Relaxed crystal structures

NaBaAlO3 (C2/c), relaxed in r2SCAN:
{"group": "C2/c", "cell": {"a": 5.677, "b": 10.768, "c": 5.345, "beta": 99.89}, "sites": [["Na", "4e", 0, 0.0685, 0.25], ["Ba", "4e", 0, 0.7611, 0.25], ["Al", "4e", 0, 0.4518, 0.25], ["O", "4e", 0, 0.284, 0.25], ["O", "8f", 0.2053, 0.46, 0.9863]]}

KBaAlO3 (Cc), relaxed in r2SCAN:
{"group": "Cc", "cell": {"a": 6.247, "b": 11.437, "c": 5.327, "beta": 101.65}, "sites": [["Al", "4a", 0.983, 0.0475, 0.25], ["K", "4a", 0.4715, 0.9299, 0.2415], ["Ba", "4a", 0.9374, 0.2397, 0.7405], ["O", "4a", 0.1564, 0.0498, -0.0224], ["O", "4a", 0.7995, 0.9568, 0.0109], ["O", "4a", 1.0063, 0.2061, 0.2697]]}

Na2BaSiO4 (P213), relaxed in r2SCAN:
{"group": "P2_13", "cell": {"a": 7.58}, "sites": [["Si", "4a", 0.0039, 0.0039, 0.0039], ["Ba", "4a", 0.5548, 0.5548, 0.5548], ["Na", "4a", 0.2971, 0.2971, 0.2971], ["Na", "4a", 0.7965, 0.7965, 0.7965], ["O", "4a", 0.1275, 0.1275, 0.1275], ["O", "12b", 0.795, 0.0461, 0.0432]]}

Na2BaSiO4 (Pnma), relaxed in r2SCAN:
{"group": "Pnma", "cell": {"a": 7.343, "b": 7.335, "c": 8.357}, "sites": [["Na", "8d", 0.0132, 0.0442, 0.1916], ["Ba", "4c", 0.3322, 0.25, 0.9621], ["Si", "4c", 0.2568, 0.25, 0.5327], ["O", "4c", 0.159, 0.25, 0.3576], ["O", "4c", 0.4801, 0.25, 0.5208], ["O", "8d", 0.1912, 0.0684, 0.6321]]}
